Relaxed surfaces of OsMg15Hf16N32 (P-4m2)

Miller indices refer to the conventional cell with roughly a = 8.8 Å, c = 9.1 Å. A slab's termination, or an adsorbate's site, needn't be the most stable one. Unless it was free, the lattice is the bulk crystal's, which may come from another functional.

A (100) slab (32 Hf, 30 Mg, 64 N and 2 Os atoms), relaxed in r2SCAN with the first 64 atoms held:
128
Lattice="8.8427 0 0 0 9.0572 0 0 0 30.5069" pbc="T T F"
Os 0 0 11.921
Mg 4.421 0.018 11.921
N 0 2.312 11.921
Mg 2.233 2.273 11.921
Mg 6.609 2.273 11.921
N 4.421 2.356 11.921
Hf 0 4.529 11.921
Hf 4.421 4.547 11.921
N 2.206 4.618 11.921
N 6.636 4.618 11.921
N 0 6.745 11.921
N 4.421 6.733 11.921
Hf 2.192 6.814 11.921
Hf 6.651 6.814 11.921
N 2.243 9.026 11.921
N 6.6 9.026 11.921
Hf 2.194 0 14.115
Hf 6.649 0 14.115
N 4.421 0.084 14.133
Hf 0 2.243 14.113
N 2.203 2.179 14.12
N 6.64 2.179 14.12
Hf 4.421 2.259 14.133
N 0 4.44 14.128
N 4.421 4.448 14.131
Mg 2.21 4.529 14.131
Mg 6.633 4.529 14.131
Mg 4.421 6.809 14.127
N 2.199 6.878 14.124
N 6.643 6.878 14.124
N 0 0.031 14.164
Mg 0 6.785 14.155
Mg 4.421 0 16.343
Mg 2.206 2.248 16.343
Mg 6.637 2.248 16.343
N 0 2.324 16.343
N 4.421 2.346 16.343
Hf 0 4.511 16.343
Hf 4.421 4.529 16.343
N 2.21 4.609 16.343
N 6.633 4.609 16.343
N 0 6.701 16.343
N 4.421 6.711 16.343
Hf 2.211 6.799 16.343
Hf 6.631 6.799 16.343
Mg 0 9.04 16.343
N 2.212 8.973 16.343
N 6.631 8.973 16.343
N 0 0.031 18.521
Mg 0 6.785 18.531
Hf 2.194 0 18.57
Hf 6.649 0 18.57
N 4.421 0.084 18.552
Hf 0 2.243 18.572
N 2.203 2.179 18.565
N 6.64 2.179 18.565
Hf 4.421 2.259 18.553
N 0 4.44 18.557
N 4.421 4.448 18.554
Mg 2.21 4.529 18.554
Mg 6.633 4.529 18.554
Mg 4.421 6.809 18.558
N 2.199 6.878 18.561
N 6.643 6.878 18.561
Mg 0 0.019 7.472
Mg 4.421 0.023 7.508
Mg 2.209 2.228 7.504
Mg 6.634 2.228 7.504
N 2.21 4.609 7.474
N 6.633 4.609 7.474
N 0 6.704 7.455
N 4.421 6.709 7.475
N 2.212 8.957 7.546
N 6.631 8.957 7.546
N 0 2.347 7.558
N 4.421 2.363 7.554
Hf 0 4.489 7.589
Hf 4.421 4.499 7.589
Hf 2.211 6.827 7.583
Hf 6.632 6.827 7.583
N 0 0.035 9.698
Hf 2.194 0.031 9.708
Hf 6.649 0.031 9.708
N 4.421 0.083 9.734
Hf 0 2.215 9.706
Hf 4.421 2.225 9.689
N 0 4.466 9.682
Mg 2.211 4.508 9.706
N 4.421 4.472 9.681
Mg 6.632 4.508 9.706
Mg 0 6.81 9.68
Mg 4.421 6.828 9.71
N 2.199 6.857 9.685
N 6.644 6.857 9.685
N 2.203 2.178 9.752
N 6.639 2.178 9.752
N 2.208 4.615 20.733
N 6.635 4.615 20.733
N 0 6.74 20.743
N 4.421 6.735 20.738
N 0 2.28 20.791
Mg 2.229 2.301 20.766
N 4.421 2.332 20.799
Mg 6.614 2.301 20.766
Hf 0 4.584 20.781
Hf 4.421 4.586 20.782
Hf 2.19 6.789 20.784
Hf 6.653 6.789 20.784
Os 0 9.032 20.778
N 2.228 9.043 20.794
Mg 4.421 9.048 20.763
N 6.614 9.043 20.794
Hf 0 2.276 22.865
Hf 4.421 2.298 22.886
N 0 4.415 22.92
N 4.421 4.432 22.928
N 2.205 6.89 22.92
N 6.638 6.89 22.92
Hf 2.201 9.032 22.88
Hf 6.642 9.032 22.88
N 4.421 0.081 23.006
N 2.204 2.176 22.991
N 6.639 2.176 22.991
Mg 2.209 4.562 22.964
Mg 6.634 4.562 22.964
Mg 0 6.78 23.008
Mg 4.421 6.785 22.967
N 0 0.022 23.073

A (100) slab (32 Hf, 30 Mg, 64 N and 2 Os atoms), relaxed in r2SCAN with the first 64 atoms held:
128
Lattice="8.8427 0 0 0 9.0572 0 0 0 30.4935" pbc="T T F"
Mg 4.421 0 11.921
Mg 2.206 2.248 11.921
Mg 6.637 2.248 11.921
N 0 2.324 11.921
N 4.421 2.346 11.921
Hf 0 4.511 11.921
Hf 4.421 4.529 11.921
N 2.21 4.609 11.921
N 6.633 4.609 11.921
N 0 6.701 11.921
N 4.421 6.711 11.921
Hf 2.211 6.799 11.921
Hf 6.631 6.799 11.921
Mg 0 9.04 11.921
N 2.212 8.973 11.921
N 6.631 8.973 11.921
N 0 0.031 14.1
Hf 2.194 0 14.149
Hf 6.649 0 14.149
N 4.421 0.084 14.131
N 2.203 2.179 14.143
N 6.64 2.179 14.143
Hf 4.421 2.259 14.131
N 0 4.44 14.136
N 4.421 4.448 14.133
Mg 2.21 4.529 14.133
Mg 6.633 4.529 14.133
Mg 0 6.785 14.109
Mg 4.421 6.809 14.137
N 2.199 6.878 14.14
N 6.643 6.878 14.14
Hf 0 2.243 14.151
Os 0 0 16.343
Mg 4.421 0.018 16.343
N 0 2.312 16.343
Mg 2.233 2.273 16.343
Mg 6.609 2.273 16.343
N 4.421 2.356 16.343
Hf 0 4.529 16.343
Hf 4.421 4.547 16.343
N 2.206 4.618 16.343
N 6.636 4.618 16.343
N 0 6.745 16.343
N 4.421 6.733 16.343
Hf 2.192 6.814 16.343
Hf 6.651 6.814 16.343
N 2.243 9.026 16.343
N 6.6 9.026 16.343
Hf 2.194 0 18.536
Hf 6.649 0 18.536
Hf 0 2.243 18.534
N 2.203 2.179 18.542
N 6.64 2.179 18.542
N 0 4.44 18.549
Mg 4.421 6.809 18.548
N 2.199 6.878 18.546
N 6.643 6.878 18.546
N 0 0.031 18.586
N 4.421 0.084 18.555
Hf 4.421 2.259 18.554
N 4.421 4.448 18.552
Mg 2.21 4.529 18.553
Mg 6.633 4.529 18.553
Mg 0 6.785 18.576
N 2.196 4.639 7.435
N 6.647 4.639 7.435
Mg 4.421 0.037 7.507
Mg 2.229 2.222 7.467
Mg 6.614 2.222 7.467
N 0 2.313 7.512
N 4.421 2.39 7.533
N 0 6.792 7.53
N 4.421 6.758 7.47
N 2.213 9.022 7.51
N 6.629 9.022 7.51
Hf 0 4.463 7.584
Hf 4.421 4.536 7.573
Hf 2.18 6.868 7.588
Hf 6.663 6.868 7.588
Os 0 0.013 7.755
Hf 2.195 0.044 9.684
Hf 6.648 0.044 9.684
N 4.421 0.088 9.731
Hf 0 2.206 9.661
N 2.208 2.19 9.717
Hf 4.421 2.236 9.674
N 6.635 2.19 9.717
N 0 4.457 9.665
Mg 2.211 4.508 9.695
N 4.421 4.481 9.662
Mg 6.631 4.508 9.695
Mg 0 6.785 9.744
Mg 4.421 6.837 9.696
N 2.205 6.862 9.671
N 6.638 6.862 9.671
N 0 0.014 9.842
N 2.21 4.609 20.732
N 6.633 4.609 20.732
N 0 6.703 20.746
N 4.421 6.709 20.732
N 0 2.311 20.793
Mg 2.208 2.275 20.768
N 4.421 2.322 20.794
Mg 6.634 2.275 20.768
Hf 0 4.551 20.784
Hf 4.421 4.56 20.783
Hf 2.211 6.761 20.79
Hf 6.632 6.761 20.79
Mg 0 9.024 20.789
N 2.212 8.995 20.803
Mg 4.421 9.035 20.763
N 6.631 8.995 20.803
Hf 0 2.287 22.891
Hf 4.421 2.293 22.891
N 0 4.425 22.926
N 4.421 4.428 22.926
N 2.212 6.887 22.928
N 6.631 6.887 22.928
Hf 2.214 9.025 22.895
Hf 6.628 9.025 22.895
N 0 0.08 23.019
N 4.421 0.082 23.014
N 2.211 2.18 23.007
N 6.631 2.18 23.007
Mg 2.21 4.546 22.974
Mg 6.633 4.546 22.974
Mg 0 6.76 22.98
Mg 4.421 6.764 22.978

A (001) slab (32 Hf, 30 Mg, 64 N and 2 Os atoms), relaxed in r2SCAN with the first 64 atoms held:
128
Lattice="8.8427 0 0 0 8.8427 0 0 0 31.0308" pbc="T T F"
N 4.421 2.212 12.034
N 4.421 6.631 12.034
Os 0 0 12.118
N 2.243 0 12.149
Mg 4.421 0 12.1
N 6.6 0 12.149
N 0 2.243 12.086
Hf 2.194 2.194 12.118
Hf 6.649 2.194 12.118
Mg 0 4.421 12.135
Mg 4.421 4.421 12.118
N 0 6.6 12.086
Hf 2.194 6.649 12.118
Hf 6.649 6.649 12.118
N 2.212 4.421 12.202
N 6.631 4.421 12.202
N 2.199 2.203 14.297
N 6.643 2.203 14.297
N 2.199 6.64 14.297
N 6.643 6.64 14.297
N 0 0 14.43
Hf 2.192 0 14.361
N 4.421 0 14.442
Hf 6.651 0 14.361
Mg 0 2.233 14.39
Mg 4.421 2.206 14.366
Hf 2.211 4.421 14.376
Hf 6.631 4.421 14.376
Mg 0 6.609 14.39
Mg 4.421 6.637 14.366
N 0 4.421 14.474
N 4.421 4.421 14.464
Hf 0 0 16.646
N 2.206 0 16.557
Hf 4.421 0 16.628
N 6.636 0 16.557
Mg 2.21 2.21 16.646
Mg 6.633 2.21 16.646
N 2.21 4.421 16.566
Hf 4.421 4.421 16.646
N 6.633 4.421 16.566
Mg 2.21 6.633 16.646
Mg 6.633 6.633 16.646
N 0 2.206 16.735
N 4.421 2.21 16.727
Hf 0 4.421 16.664
N 0 6.636 16.735
N 4.421 6.633 16.727
N 4.421 0 18.819
N 4.421 4.421 18.829
N 0 0 18.862
Mg 2.233 0 18.902
Mg 6.609 0 18.902
Hf 0 2.192 18.932
Hf 4.421 2.211 18.916
N 0 4.421 18.851
Mg 2.206 4.421 18.926
Mg 6.637 4.421 18.926
Hf 4.421 6.631 18.916
Hf 0 6.651 18.932
N 2.203 2.199 18.996
N 6.64 2.199 18.996
N 2.203 6.643 18.996
N 6.64 6.643 18.996
N 2.199 0 7.49
N 6.643 0 7.49
N 2.208 4.421 7.487
N 6.635 4.421 7.487
Hf 4.421 0 7.616
Mg 2.205 2.214 7.613
Mg 6.638 2.214 7.613
Hf 0 4.421 7.649
Hf 4.421 4.421 7.615
Mg 2.205 6.628 7.613
Mg 6.638 6.628 7.613
Hf 0 0 7.663
N 0 2.21 7.717
N 4.421 2.21 7.692
N 0 6.633 7.717
N 4.421 6.633 7.692
N 4.421 0 9.7
N 0 4.421 9.741
N 4.421 4.421 9.705
N 0 0 9.788
Mg 2.231 0 9.807
Mg 6.612 0 9.807
Hf 4.421 2.216 9.848
Mg 2.205 4.421 9.818
Mg 6.638 4.421 9.818
Hf 4.421 6.627 9.848
Hf 0 2.189 9.87
Hf 0 6.654 9.87
N 2.206 2.201 9.954
N 6.637 2.201 9.954
N 2.206 6.642 9.954
N 6.637 6.642 9.954
N 0 2.25 21.134
N 4.421 2.216 21.077
N 0 6.593 21.134
N 4.421 6.627 21.077
Os 0 0 21.167
Mg 4.421 0 21.189
Hf 2.19 2.196 21.184
Hf 6.653 2.196 21.184
Mg 4.421 4.421 21.224
Hf 2.19 6.647 21.184
Hf 6.653 6.647 21.184
N 2.23 0 21.272
N 6.612 0 21.272
Mg 0 4.421 21.252
N 2.212 4.421 21.329
N 6.63 4.421 21.329
N 2.203 2.201 23.334
N 6.639 2.201 23.334
N 2.203 6.642 23.334
N 6.639 6.642 23.334
Hf 2.212 0 23.367
Hf 6.631 0 23.367
Mg 0 2.23 23.417
Mg 4.421 2.207 23.398
Hf 2.217 4.421 23.412
Hf 6.625 4.421 23.412
Mg 0 6.613 23.417
Mg 4.421 6.636 23.398
N 0 0 23.479
N 4.421 0 23.497
N 0 4.421 23.568
N 4.421 4.421 23.559
